Relaxed structures: Cu(111) on Ta-ended Ta2N(0001) (ε-Fe2N structure)

The metal film is strained to fit the substrate, and the learned potential PET-MAD placed it. DFT then relaxed the substrate's upper half and the film's two nearest planes, with the rest of the film rigid.

The interface (52 Cu, 18 N and 36 Ta atoms), relaxed in r2SCAN+rVV10:
106
Lattice="-7.9184 4.5717 0 -7.9184 -4.5717 0 0 0 27.7505" pbc="T T F"
N -5.279 -3.048 5.5
N -7.918 -1.524 5.5
N -2.639 -1.524 5.5
N -7.918 1.523 5.5
N -2.639 1.524 5.5
N -5.278 3.048 5.5
Ta -7.015 -3.008 6.427
Ta -9.654 -1.565 6.427
Ta -4.375 -1.565 6.427
Ta -12.363 0 6.427
Ta -7.084 0 6.427
Ta -1.805 0 6.427
Ta -9.655 1.564 6.427
Ta -4.376 1.564 6.427
Ta -7.015 3.007 6.427
N -10.558 0 7.675
N -5.279 0 7.675
N 0 0 7.675
Ta -8.798 -3.049 8.859
Ta -11.437 -1.523 8.859
Ta -6.158 -1.523 8.859
Ta -14.078 0 8.859
Ta -8.799 0 8.859
Ta -3.52 0 8.859
Ta -11.437 1.523 8.859
Ta -6.158 1.523 8.859
Ta -8.798 3.049 8.859
N -13.192 -1.522 10.113
N -7.918 -1.523 10.118
N -13.194 1.524 10.118
N -7.926 1.521 10.118
N -2.638 1.524 10.116
N -10.557 3.043 10.118
Ta -7.039 3.054 11.344
Ta -7.038 -3.049 11.357
Ta -9.683 -1.516 11.359
Ta -4.396 -1.526 11.366
Ta -12.311 0.003 11.371
Ta -7.036 0.001 11.362
Ta -1.755 -0.001 11.357
Ta -9.685 1.519 11.38
Ta -4.403 1.516 11.354
N -10.572 0.005 12.617
N -5.266 -0.004 12.587
N -7.916 4.565 12.563
Ta -8.831 -3.014 13.745
Ta -11.494 -1.616 13.757
Ta -6.214 -1.534 13.766
Ta -8.747 -0.078 13.777
Ta -14.042 0.018 13.783
Ta -3.424 0.001 13.75
Ta -11.502 1.594 13.828
Ta -6.168 1.567 13.773
Ta -8.719 2.936 13.754
Cu -7.837 -4.239 15.924
Cu -6.623 0.092 15.945
Cu -4.638 1.603 15.94
Cu -5.837 -2.824 15.979
Cu -8.152 -1.751 15.956
Cu -10.42 -0.912 15.98
Cu -4.373 -0.897 15.979
Cu -12.854 -0.563 16.006
Cu -8.897 1.084 16.038
Cu -2.273 1.185 15.963
Cu -7.033 2.654 15.983
Cu -9.855 3.346 15.991
Cu -11.313 1.358 16.278
Cu -8.725 -3.135 18.046
Cu -11.154 -2.406 18.034
Cu -6.845 -1.424 18.034
Cu -5.086 0.36 18.047
Cu -8.165 3.538 18.038
Cu -4.485 -2.118 18.134
Cu -9.247 -0.649 18.075
Cu -2.698 -0.282 18.076
Cu -14.218 0.628 18.066
Cu -7.475 1.094 18.071
Cu -5.668 2.794 18.063
Cu -11.74 -0.031 18.155
Cu -9.919 1.82 18.16
Cu -7.296 -2.8 20.122
Cu -9.732 -2.097 20.122
Cu -3.032 -1.745 20.122
Cu -12.169 -1.393 20.122
Cu -5.469 -1.042 20.122
Cu -14.605 -0.69 20.122
Cu -7.905 -0.338 20.122
Cu -1.205 0.013 20.122
Cu -10.341 0.365 20.122
Cu -3.641 0.717 20.122
Cu -12.778 1.068 20.122
Cu -6.078 1.42 20.122
Cu -8.514 2.123 20.122
Cu -7.702 -4.207 22.178
Cu -5.875 -2.448 22.178
Cu -8.311 -1.745 22.178
Cu -10.747 -1.042 22.178
Cu -4.047 -0.69 22.178
Cu -13.184 -0.338 22.178
Cu -6.484 0.013 22.178
Cu -8.92 0.717 22.178
Cu -2.22 1.068 22.178
Cu -11.357 1.42 22.178
Cu -4.656 1.772 22.178
Cu -7.093 2.475 22.178
Cu -9.529 3.178 22.178

The substrate's slab alone (18 N and 36 Ta atoms), relaxed in r2SCAN+rVV10:
54
Lattice="-7.9184 4.5717 0 -7.9184 -4.5717 0 0 0 27.7505" pbc="T T F"
N -5.279 -3.048 5.5
N -7.918 -1.524 5.5
N -2.639 -1.524 5.5
N -7.918 1.523 5.5
N -2.639 1.524 5.5
N -5.278 3.048 5.5
Ta -7.015 -3.008 6.427
Ta -9.654 -1.565 6.427
Ta -4.375 -1.565 6.427
Ta -12.363 0 6.427
Ta -7.084 0 6.427
Ta -1.805 0 6.427
Ta -9.655 1.564 6.427
Ta -4.376 1.564 6.427
Ta -7.015 3.007 6.427
N -10.558 0 7.675
N -5.279 0 7.675
N 0 0 7.675
Ta -8.798 -3.049 8.859
Ta -11.437 -1.523 8.859
Ta -6.158 -1.523 8.859
Ta -14.078 0 8.859
Ta -8.799 0 8.859
Ta -3.52 0 8.859
Ta -11.437 1.523 8.859
Ta -6.158 1.523 8.859
Ta -8.798 3.049 8.859
N -5.279 -3.048 10.122
N -7.919 -1.524 10.122
N -2.64 -1.524 10.122
N -7.918 1.524 10.122
N -2.639 1.524 10.122
N -5.279 3.047 10.122
Ta -7.045 -3.059 11.36
Ta -9.684 -1.514 11.36
Ta -4.405 -1.514 11.36
Ta -12.306 -0.001 11.358
Ta -7.027 -0.001 11.358
Ta -1.748 -0.001 11.358
Ta -9.684 1.513 11.36
Ta -4.405 1.513 11.36
Ta -7.045 3.058 11.36
N -10.559 0 12.604
N -5.28 0 12.604
N -0.001 0 12.604
Ta -8.843 -2.976 13.722
Ta -11.482 -1.596 13.722
Ta -6.203 -1.596 13.722
Ta -13.997 0 13.725
Ta -8.718 0 13.725
Ta -3.439 0 13.725
Ta -11.482 1.596 13.722
Ta -6.203 1.595 13.722
Ta -8.843 2.976 13.722

The strained film alone (52 Cu atoms), relaxed in r2SCAN+rVV10:
52
Lattice="-7.9184 4.5717 0 -7.9184 -4.5717 0 0 0 27.7505" pbc="T T F"
Cu -5.671 -2.615 16.012
Cu -8.108 -1.912 16.012
Cu -10.544 -1.209 16.012
Cu -3.844 -0.857 16.012
Cu -12.981 -0.505 16.012
Cu -6.28 -0.154 16.012
Cu -15.417 0.198 16.012
Cu -8.717 0.55 16.012
Cu -2.017 0.901 16.012
Cu -11.153 1.253 16.012
Cu -4.453 1.605 16.012
Cu -6.89 2.308 16.012
Cu -9.326 3.012 16.012
Cu -8.514 -3.318 18.043
Cu -10.95 -2.615 18.043
Cu -4.25 -2.263 18.043
Cu -6.686 -1.559 18.043
Cu -9.123 -0.856 18.043
Cu -2.423 -0.504 18.043
Cu -11.559 -0.153 18.043
Cu -4.859 0.199 18.043
Cu -13.996 0.55 18.043
Cu -7.296 0.902 18.043
Cu -9.732 1.606 18.043
Cu -5.468 2.661 18.043
Cu -7.905 3.364 18.043
Cu -7.091 -2.964 20.084
Cu -9.528 -2.261 20.084
Cu -11.964 -1.558 20.084
Cu -5.264 -1.206 20.084
Cu -7.7 -0.503 20.084
Cu -1 -0.151 20.084
Cu -10.137 0.201 20.084
Cu -3.436 0.552 20.084
Cu -12.573 0.904 20.084
Cu -5.873 1.256 20.084
Cu -8.309 1.959 20.084
Cu -10.746 2.662 20.084
Cu -6.482 3.717 20.084
Cu -5.67 -2.613 22.14
Cu -8.106 -1.909 22.14
Cu -10.543 -1.206 22.14
Cu -3.843 -0.854 22.14
Cu -12.979 -0.503 22.14
Cu -6.279 -0.151 22.14
Cu -15.416 0.201 22.14
Cu -8.715 0.552 22.14
Cu -2.015 0.904 22.14
Cu -11.152 1.256 22.14
Cu -4.452 1.607 22.14
Cu -6.888 2.311 22.14
Cu -9.324 3.014 22.14
